Relaxed surfaces of TlSr2Ir6As2Si2Ge2 (I4/mmm)

Miller indices refer to the conventional cell with roughly a = 4.1 Å, c = 34.0 Å. A slab's termination, or an adsorbate's site, needn't be the most stable one. Unless it was free, the lattice is the bulk crystal's, which may come from another functional.

A (001) slab (2 As, 2 Ge, 6 Ir, 2 Si, 2 Sr and 1 Tl atoms), relaxed in r2SCAN with the first 6 atoms held:
15
Lattice="4.1117 0 0 0 4.1117 0 0 0 30.8846" pbc="T T F"
Ge 2.056 2.056 13.151
Ir 2.056 0 14.479
Ir 0 2.056 14.479
Ge 0 0 15.807
Sr 2.056 2.056 17.182
Si 0 0 18.699
As 0 0 7.727
Ir 2.056 0 9.092
Ir 0 2.056 9.092
Si 2.056 2.056 10.259
Sr 0 0 11.779
Ir 2.056 0 19.878
Ir 0 2.056 19.878
As 2.056 2.056 21.294
Tl 0 0 22.677

A (102) slab (12 As, 12 Ge, 36 Ir, 12 Si, 12 Sr and 6 Tl atoms), relaxed in r2SCAN with the first 38 atoms held:
90
Lattice="4.1117 0 0 0 35.7811 0 0 0 28.5199" pbc="T T F"
Sr 2.056 27.577 11.88
Ir 2.056 1.337 12.021
Ir 2.056 19.228 12.021
Si 2.056 11.163 12.229
Si 0 2.475 12.29
Ir 0 12.301 12.498
Ir 0 30.192 12.498
Sr 0 21.842 12.638
As 2.056 31.543 12.817
Ge 0 5.291 12.954
Ir 2.056 6.583 13.26
Tl 2.056 15.528 13.26
Ir 2.056 24.473 13.26
Ge 0 25.766 13.565
As 2.056 35.294 13.702
Sr 0 9.214 13.881
Ir 0 0.865 14.022
Ir 0 18.755 14.022
Si 0 28.581 14.23
Si 2.056 19.893 14.29
Ir 2.056 11.829 14.498
Ir 2.056 29.719 14.498
Sr 2.056 3.479 14.639
As 0 13.18 14.817
Ge 2.056 22.709 14.955
Ir 0 6.11 15.26
Ir 0 24.001 15.26
Tl 0 32.946 15.26
Ge 2.056 7.403 15.566
As 0 16.931 15.703
Sr 2.056 26.632 15.882
Ir 2.056 0.392 16.022
Ir 2.056 18.283 16.022
Si 2.056 10.218 16.23
Si 0 1.53 16.291
Ir 0 11.356 16.499
Ir 0 29.247 16.499
Sr 0 20.897 16.64
As 0 19.916 7.324
Si 0 3.681 8.241
Ir 2.056 20.552 8.189
Ir 2.056 2.603 8.262
Sr 0 23.043 8.314
Ge 0 6.396 8.755
Tl 2.056 17.465 8.959
Tl 0 32.211 9.257
Ir 2.056 7.481 9.381
Ir 2.056 25.523 9.446
Ge 0 26.775 9.403
Sr 0 10.327 9.581
As 2.056 0.643 9.669
Ir 0 1.948 10.028
Ir 0 19.884 10.045
As 0 13.655 10.222
Si 0 29.433 10.191
Si 2.056 20.993 10.412
Ir 2.056 12.624 10.534
Sr 2.056 4.561 10.558
Ir 2.056 30.472 10.609
Ge 2.056 23.612 10.955
Ir 0 7.134 11.278
Ir 0 24.921 11.259
Ge 2.056 8.442 11.596
As 0 17.969 11.626
Ge 0 4.251 16.924
As 2.056 30.506 16.894
Ir 2.056 5.559 17.242
Ir 2.056 23.553 17.261
Ge 0 24.862 17.565
Ir 0 18.002 17.911
Ir 0 0.069 17.986
Sr 0 8.133 17.962
Si 0 27.482 18.108
Si 2.056 19.042 18.329
As 2.056 34.819 18.298
Ir 2.056 10.746 18.492
Ir 2.056 28.59 18.475
Sr 2.056 2.366 18.939
As 0 12.05 18.851
Ir 0 5.212 19.139
Ge 2.056 21.699 19.117
Ir 0 22.952 19.074
Tl 2.056 16.263 19.263
Tl 0 31.009 19.561
Ge 2.056 6.297 19.765
Sr 2.056 25.431 20.206
Si 2.056 9.013 20.279
Ir 0 10.09 20.257
Ir 0 27.922 20.331
As 2.056 28.559 21.196

A (001) slab (4 As, 4 Ge, 12 Ir, 4 Si, 4 Sr and 2 Tl atoms), relaxed in r2SCAN:
30
Lattice="4.1117 0 0 0 8.2234 0 0 0 32.8117" pbc="T T F"
Tl 0 0.001 8.223
As 2.056 2.118 9.602
As 2.056 6.105 9.606
Ir 2.056 0 10.952
Ir 0 2.06 10.995
Ir 2.056 4.111 11.047
Ir 0 6.163 10.997
Si 0 0 12.143
Si 0 4.11 12.204
Sr 2.056 2.038 13.7
Sr 2.056 6.185 13.698
Ge 0 4.118 15.066
Ge 0 8.216 15.091
Ir 0 2.059 16.392
Ir 2.056 4.115 16.394
Ir 0 6.164 16.418
Ir 2.056 8.221 16.419
Ge 2.056 2.063 17.721
Ge 2.056 6.161 17.746
Sr 0 0.018 19.112
Sr 0 4.095 19.114
Si 2.056 6.169 20.608
Si 2.056 2.056 20.668
Ir 2.056 4.117 21.814
Ir 0 6.168 21.764
Ir 2.056 8.22 21.816
Ir 0 2.056 21.859
As 0 4.174 23.205
As 0 8.161 23.209
Tl 2.056 2.055 24.589

A (101) slab (6 As, 6 Ge, 18 Ir, 6 Si, 6 Sr and 3 Tl atoms), relaxed in r2SCAN:
45
Lattice="4.1117 0 0 -2.0558 17.5326 0 0 0 27.198" pbc="T T F"
As 2.056 2.772 7.183
Sr 2.056 5.999 7.748
Ir 0 3.515 7.959
Ge 2.056 9.723 8.402
Ir 0 8.496 8.622
Si 2.056 12.464 8.916
Tl 0 0.546 9.069
Ir 0 13.46 9.313
Ir 2.056 3.088 9.876
Si 0 4.233 10.112
Ge 0 6.796 10.361
Ir 2.056 8.118 10.503
Sr 0 10.784 10.73
Ir 2.056 13.412 11.211
As 0 14.769 11.338
As 2.056 1.385 11.659
Ir 0 2.704 11.924
Sr 2.056 5.312 12.296
Ir 0 7.902 12.566
Ge 2.056 9.217 12.69
Si 2.056 12.028 13.081
Ir 0 13.201 13.256
Tl 2.056 16.568 13.599
Ir 2.056 2.403 13.942
Si 0 3.576 14.117
Ge 0 6.388 14.508
Ir 2.056 7.702 14.632
Sr 0 10.292 14.902
Ir 2.056 12.9 15.274
As 0 14.22 15.539
As 2.056 0.835 15.86
Ir 0 2.192 15.987
Sr 2.056 4.821 16.468
Ir 0 7.486 16.695
Ge 2.056 8.808 16.837
Si 2.056 11.371 17.086
Ir 0 12.517 17.322
Ir 2.056 2.144 17.885
Tl 2.056 15.058 18.129
Si 0 3.14 18.283
Ir 2.056 7.108 18.576
Ge 0 5.881 18.796
Ir 2.056 12.089 19.239
Sr 0 9.606 19.451
As 0 12.832 20.015

A (118) slab (10 As, 10 Ge, 30 Ir, 10 Si, 10 Sr and 5 Tl atoms), relaxed in r2SCAN with the first 26 atoms held:
75
Lattice="5.8148 0 0 2.9074 20.9383 0 0 0 27.415" pbc="T T F"
Sr 2.907 11.103 11.619
Ge 5.815 6.135 11.798
Ir 4.361 14.144 11.903
Ir 7.269 14.144 11.903
Si 5.815 12.364 12.462
Tl 2.907 17.709 12.535
Si 2.907 2.115 12.609
Ir 1.454 0.335 13.168
Ir 4.361 0.335 13.168
Ge 2.907 8.344 13.273
Sr 5.815 3.376 13.451
As 5.815 19.311 13.606
Ir 1.454 6.432 13.744
Ir 4.361 6.432 13.744
As 2.907 14.491 13.883
Sr 5.815 9.488 14.037
Ge 2.907 4.521 14.216
Ir 4.361 12.529 14.32
Ir 7.269 12.529 14.32
Si 2.907 10.749 14.88
Si 5.815 0.5 15.027
Tl 5.815 16.094 14.953
Ir 4.361 19.659 15.586
Ir 7.269 19.659 15.586
Ge 5.815 6.729 15.691
Sr 2.907 1.762 15.869
Tl 5.815 3.377 6.114
Si 2.907 5.439 7.757
Sr 5.815 6.884 8.375
Ge 2.907 11.667 8.425
Ir 1.487 3.781 8.469
Ir 4.328 3.781 8.469
As 2.907 17.302 8.605
Sr 5.815 13.048 8.726
As 2.907 1.823 8.8
Ir 1.397 9.925 9.078
Ir 4.418 9.925 9.078
Ge 2.907 8.001 9.322
Tl 5.815 18.719 9.397
Ir 4.343 15.744 9.606
Ir 7.287 15.744 9.606
Si 2.907 13.943 10.022
Si 5.815 3.833 10.271
Ir 1.439 1.999 10.783
Ir 4.376 1.999 10.783
Sr 2.907 5.082 11.015
Ge 5.815 10.096 11.003
As 5.815 0.032 11.193
Ir 1.445 8.086 11.305
Ir 4.369 8.086 11.305
As 5.815 16.131 11.442
As 2.907 17.679 16.073
Ir 1.443 4.792 16.183
Ir 4.372 4.792 16.183
As 5.815 12.787 16.301
Sr 2.907 7.782 16.435
Ge 5.815 2.788 16.502
Ir 4.363 10.845 16.731
Ir 7.266 10.845 16.731
Si 5.815 8.985 17.14
Si 5.815 19.881 17.462
Ir 4.383 18.086 17.907
Ir 7.246 18.086 17.907
Ge 2.907 4.904 18.171
Tl 2.907 15.18 18.271
Ir 1.385 2.978 18.433
Ir 4.429 2.978 18.433
As 2.907 10.927 18.727
Sr 2.907 20.756 18.793
Ir 1.434 8.986 18.941
Ir 4.381 8.986 18.941
As 5.815 16.558 18.96
Ge 2.907 1.244 19.081
Sr 5.815 5.964 19.185
Si 2.907 7.341 19.561

A (103) slab (6 As, 6 Ge, 18 Ir, 6 Si, 6 Sr and 3 Tl atoms), relaxed in r2SCAN:
45
Lattice="4.1117 0 0 -2.0558 18.4717 0 0 0 26.1467" pbc="T T F"
Ge 0 5.156 7.39
Tl 2.056 13.448 7.596
As 0 17.685 7.735
Si 2.056 10.51 7.825
Ir 2.056 5.407 8.319
Ir 0 11.382 8.418
Ir 2.056 18.427 8.534
Sr 2.056 2.361 8.734
Sr 0 8.129 8.762
Ir 0 4.924 10.149
Ir 2.056 10.523 10.215
Ir 0 17.749 10.333
Ge 2.056 6.12 10.656
Si 0 0.353 10.761
As 0 11.802 10.765
Si 2.056 8.595 11.546
Ge 0 2.908 11.596
As 0 15.757 11.732
Ir 0 9.664 12.007
Ir 2.056 4.122 12.089
Ir 2.056 16.996 12.251
Sr 0 6.522 13.018
Sr 2.056 0.967 13.128
Tl 2.056 12.98 13.073
Ir 2.056 8.965 13.895
Ir 0 3.367 14.057
Ir 0 16.296 14.14
As 0 10.204 14.414
Ge 2.056 4.581 14.55
Si 2.056 17.365 14.601
Si 2.056 7.136 15.386
As 0 14.158 15.382
Ge 0 1.369 15.491
Ir 0 8.211 15.814
Ir 2.056 15.437 15.932
Ir 2.056 2.565 15.998
Sr 0 5.128 17.413
Sr 0 17.832 17.385
Ir 2.056 7.534 17.612
Ir 0 14.579 17.729
Ir 0 2.082 17.828
Si 2.056 15.451 18.321
As 0 8.276 18.412
Tl 2.056 12.513 18.55
Ge 2.056 2.333 18.757

A (100) slab (10 As, 10 Ge, 30 Ir, 10 Si, 10 Sr and 5 Tl atoms), relaxed in r2SCAN with the first 30 atoms held:
75
Lattice="4.1117 0 0 0 34.8234 0 0 0 25.6792" pbc="T T F"
Tl 0 0 11.812
Ir 2.056 3.316 11.812
Si 0 4.485 11.812
Ge 0 7.378 11.812
Ir 2.056 8.706 11.812
Sr 0 11.41 11.812
Ir 2.056 14.096 11.812
As 0 15.485 11.812
As 0 19.339 11.812
Ir 2.056 20.727 11.812
Sr 0 23.414 11.812
Ir 2.056 26.118 11.812
Ge 0 27.445 11.812
Si 0 30.338 11.812
Ir 2.056 31.508 11.812
As 2.056 1.927 13.868
Ir 0 3.316 13.868
Sr 2.056 6.002 13.868
Ir 0 8.706 13.868
Ge 2.056 10.034 13.868
Si 2.056 12.926 13.868
Ir 0 14.096 13.868
Tl 2.056 17.412 13.868
Ir 0 20.727 13.868
Si 2.056 21.897 13.868
Ge 2.056 24.79 13.868
Ir 0 26.118 13.868
Sr 2.056 28.821 13.868
Ir 0 31.508 13.868
As 2.056 32.896 13.868
Tl 0 2.329 6.027
As 0 14.595 7.143
Sr 0 11.319 7.343
Ge 0 7.452 7.483
Si 0 4.723 7.648
Ir 2.056 3.631 7.791
Ir 2.056 8.642 7.846
Ir 2.056 13.752 7.805
Tl 2.056 16.597 9.271
As 2.056 32.267 9.27
Sr 2.056 28.894 9.454
Ge 2.056 24.767 9.563
As 2.056 2.088 9.65
Ir 0 3.427 9.748
Sr 2.056 6.089 9.666
Si 2.056 21.985 9.713
Ir 0 8.77 9.764
Ge 2.056 10.109 9.781
Ir 0 13.972 9.777
Ir 0 31.346 9.822
Si 2.056 12.792 9.851
Ir 0 25.974 9.907
Ir 0 20.941 9.962
Ir 2.056 31.295 15.719
Si 0 4.62 15.828
Ir 2.056 26.262 15.772
Ir 2.056 3.44 15.903
Ge 0 7.298 15.897
Ir 2.056 8.638 15.914
Ir 2.056 13.98 15.936
Ir 2.056 20.888 15.856
Sr 0 11.31 16.021
As 0 15.337 16.008
Si 0 30.249 15.964
Ge 0 27.47 16.116
Sr 0 23.337 16.231
Tl 0 0.814 16.405
As 0 19.964 16.404
Ir 0 8.751 17.837
Ir 0 13.743 17.816
Ir 0 3.663 17.876
Si 2.056 12.7 18.065
Ge 2.056 9.948 18.195
Sr 2.056 6.1 18.35
As 2.056 2.816 18.535

A (100) slab (10 As, 10 Ge, 30 Ir, 10 Si, 10 Sr and 5 Tl atoms), relaxed in r2SCAN with the first 15 atoms held:
75
Lattice="4.1117 0 0 0 34.8234 0 0 0 23.6234" pbc="T T F"
Tl 0 0 11.812
Ir 2.056 3.316 11.812
Si 0 4.485 11.812
Ge 0 7.378 11.812
Ir 2.056 8.706 11.812
Sr 0 11.41 11.812
Ir 2.056 14.096 11.812
As 0 15.485 11.812
As 0 19.339 11.812
Ir 2.056 20.727 11.812
Sr 0 23.414 11.812
Ir 2.056 26.118 11.812
Ge 0 27.445 11.812
Si 0 30.338 11.812
Ir 2.056 31.508 11.812
Sr 0 11.413 7.343
As 0 14.783 7.291
As 0 20.04 7.291
Sr 0 23.41 7.343
Ge 0 7.474 7.477
Ge 0 27.349 7.477
Si 0 4.662 7.618
Si 0 30.162 7.618
Ir 2.056 8.668 7.842
Ir 2.056 13.839 7.827
Ir 2.056 20.985 7.827
Ir 2.056 26.155 7.842
Ir 2.056 3.628 7.87
Ir 2.056 31.195 7.87
Tl 0 0 8.003
Tl 2.056 17.412 9.018
As 2.056 2.035 9.699
Sr 2.056 6.087 9.651
Sr 2.056 28.736 9.651
As 2.056 32.789 9.699
Ir 0 3.402 9.755
Ir 0 8.771 9.756
Ge 2.056 10.116 9.779
Si 2.056 12.824 9.847
Ir 0 14 9.779
Ir 0 20.823 9.779
Si 2.056 22 9.847
Ge 2.056 24.708 9.779
Ir 0 26.052 9.756
Ir 0 31.421 9.755
Ge 2.056 10.116 13.844
Si 2.056 12.824 13.776
Ir 0 14 13.844
Ir 0 20.823 13.844
Si 2.056 22 13.776
Ge 2.056 24.708 13.844
As 2.056 2.035 13.924
Ir 0 3.402 13.868
Ir 0 8.771 13.867
Ir 0 26.052 13.867
Ir 0 31.421 13.868
As 2.056 32.789 13.924
Sr 2.056 6.087 13.972
Sr 2.056 28.736 13.972
Tl 2.056 17.412 14.605
Tl 0 0 15.62
Ir 2.056 3.628 15.753
Ir 2.056 8.668 15.781
Ir 2.056 13.839 15.796
Ir 2.056 20.985 15.796
Ir 2.056 26.155 15.781
Ir 2.056 31.195 15.753
Si 0 4.662 16.005
Si 0 30.162 16.005
Ge 0 7.474 16.146
Ge 0 27.349 16.146
Sr 0 11.413 16.28
As 0 14.783 16.333
As 0 20.04 16.333
Sr 0 23.41 16.28

A (116) slab (8 As, 8 Ge, 24 Ir, 8 Si, 8 Sr and 4 Tl atoms), relaxed in r2SCAN with the first 28 atoms held:
60
Lattice="5.8148 0 0 0 19.4742 0 0 0 24.9246" pbc="T T F"
Ge 2.907 6.367 10.458
Si 2.907 0.104 10.572
Ir 1.454 10.65 10.977
Ir 4.361 10.65 10.977
Sr 0 7.597 11.074
Ir 1.454 4.528 11.163
Ir 4.361 4.528 11.163
Tl 0 14.265 11.163
Sr 0 1.46 11.251
Ir 1.454 17.881 11.348
Ir 4.361 17.881 11.348
Si 2.907 8.953 11.753
Ge 2.907 2.69 11.868
As 2.907 15.988 12.026
As 0 11.24 12.899
Ge 0 5.064 13.057
Si 0 18.276 13.172
Ir 1.454 9.348 13.577
Ir 4.361 9.348 13.577
Sr 2.907 6.295 13.673
Ir 1.454 3.226 13.762
Ir 4.361 3.226 13.762
Tl 2.907 12.963 13.762
Sr 2.907 0.158 13.851
Ir 1.454 16.579 13.947
Ir 4.361 16.579 13.947
Si 0 7.651 14.353
Ge 0 1.388 14.467
As 0 13.229 7.197
Tl 2.907 14.684 7.698
Ge 0 7.64 7.781
Sr 2.907 9.106 7.931
Si 0 1.544 8.06
Sr 2.907 2.929 8.27
Ir 1.434 11.875 8.461
Ir 4.381 11.875 8.461
Ir 1.501 5.972 8.612
Ir 4.313 5.972 8.612
Ir 1.447 19.423 8.837
Ir 4.368 19.423 8.837
Si 0 10.165 9.149
Ge 0 4.114 9.185
As 0 17.527 9.361
As 2.907 12.55 10.227
As 0 14.679 14.698
As 2.907 9.702 15.564
Ge 2.907 3.64 15.739
Si 2.907 17.064 15.775
Ir 1.46 7.806 16.087
Ir 4.355 7.806 16.087
Ir 1.406 1.783 16.312
Ir 4.409 1.783 16.312
Ir 1.473 15.354 16.463
Ir 4.341 15.354 16.463
Sr 0 4.826 16.655
Si 2.907 6.211 16.864
Sr 0 18.123 16.993
Ge 2.907 0.115 17.144
Tl 0 12.545 17.227
As 2.907 13.999 17.728

A (219) slab (14 As, 14 Ge, 42 Ir, 14 Si, 14 Sr and 7 Tl atoms), relaxed in r2SCAN with the first 45 atoms held:
105
Lattice="9.194 0 0 -2.7582 19.2779 0 0 0 28.1575" pbc="T T F"
Ir 1.839 6.546 11.825
Ir 0.919 12.599 12.003
Si 0 7.997 12.154
Ir 0 18.651 12.18
Sr 2.758 9.762 12.333
Ge -0.919 14.193 12.263
As 0.919 1.022 12.415
Tl 3.678 3.157 12.418
As 6.436 5.292 12.421
Sr 1.839 15.83 12.503
Ge 5.516 11.399 12.573
Ir 4.597 6.941 12.656
Si 4.597 17.595 12.682
Ir 3.678 12.993 12.833
Ir 2.758 19.045 13.011
Ir 7.355 7.336 13.486
Ir 6.436 13.388 13.664
Ir 8.275 0.162 13.841
Si 5.516 8.787 13.814
Ge 4.597 14.982 13.924
Sr -0.919 10.551 13.994
As 6.436 1.811 14.075
Tl 0 3.946 14.079
As 2.758 6.081 14.082
Ge 1.839 12.189 14.233
Sr -1.839 16.619 14.164
Ir 0.919 7.73 14.316
Si 0.919 18.384 14.343
Ir 0 13.783 14.494
Ir 1.839 0.557 14.672
Ir 3.678 8.125 15.147
Ir 2.758 14.177 15.324
Ir 4.597 0.952 15.502
Si 1.839 9.576 15.475
Ge 0.919 15.771 15.585
As 2.758 2.6 15.736
Tl 5.516 4.736 15.74
As -0.919 6.871 15.743
Sr 4.597 11.341 15.654
Sr 3.678 17.408 15.825
Ge -1.839 12.978 15.894
Ir 6.436 8.52 15.977
Si 6.436 19.173 16.004
Ir 5.516 14.572 16.155
Ir 7.355 1.346 16.332
Tl 0.158 17.744 7.203
Si 6.417 14.989 7.872
Ir 4.737 16.434 8.283
As 4.821 4.344 8.692
Sr 0.988 7.88 8.808
Ge 6.457 12.364 8.819
Ir -0.693 11.016 8.892
Sr 0.096 14.035 8.942
Ir -1.785 16.771 9.005
Ge 3.655 9.828 9.142
As 5.634 18.496 9.093
Si 2.771 15.893 9.295
Ir 2.92 5.443 9.496
Ir 1.797 11.197 9.64
Ir 0.965 17.214 9.836
Sr 6.521 8.904 10.166
Tl 7.211 2.825 10.328
As 0.815 4.784 10.333
Ir 5.592 5.881 10.282
Ir 4.63 11.727 10.305
Si 3.715 7.32 10.512
Ge 2.773 13.306 10.521
Ir 3.696 17.781 10.531
As 4.594 0.069 10.728
Sr 5.496 14.947 10.844
Ir 8.243 6.234 11.002
Ge 0 10.484 11.086
Ir 7.354 12.171 11.149
Si -0.906 16.701 11.14
Ir 6.467 18.22 11.382
Ir -0.031 8.95 16.776
Si 7.342 10.47 17.018
Ir -0.918 14.999 17.009
Ge 6.436 16.686 17.072
Ir 0.951 1.658 17.155
Sr 0.94 12.223 17.313
As 4.6 7.823 17.43
Si 5.479 0.573 17.646
Ir 2.74 9.39 17.626
Ge 3.662 13.864 17.636
As 8.379 3.109 17.824
Tl 1.983 5.068 17.83
Ir 3.602 2.011 17.876
Ir 1.806 15.443 17.852
Sr -0.085 18.267 17.992
Ir 5.47 9.957 18.322
Ir 4.639 15.973 18.517
Ir 6.274 2.45 18.661
Si 3.665 11.277 18.863
Ge 2.781 17.343 19.015
As 0.801 8.675 19.064
Ir -0.973 10.399 19.152
Sr 6.339 13.136 19.216
Sr 8.206 0.012 19.35
Ge -0.021 14.807 19.339
Ir -2.065 16.154 19.265
As 4.373 3.548 19.466
Ir 1.698 10.736 19.875
Si 0.018 12.182 20.286
Tl 6.278 9.427 20.954
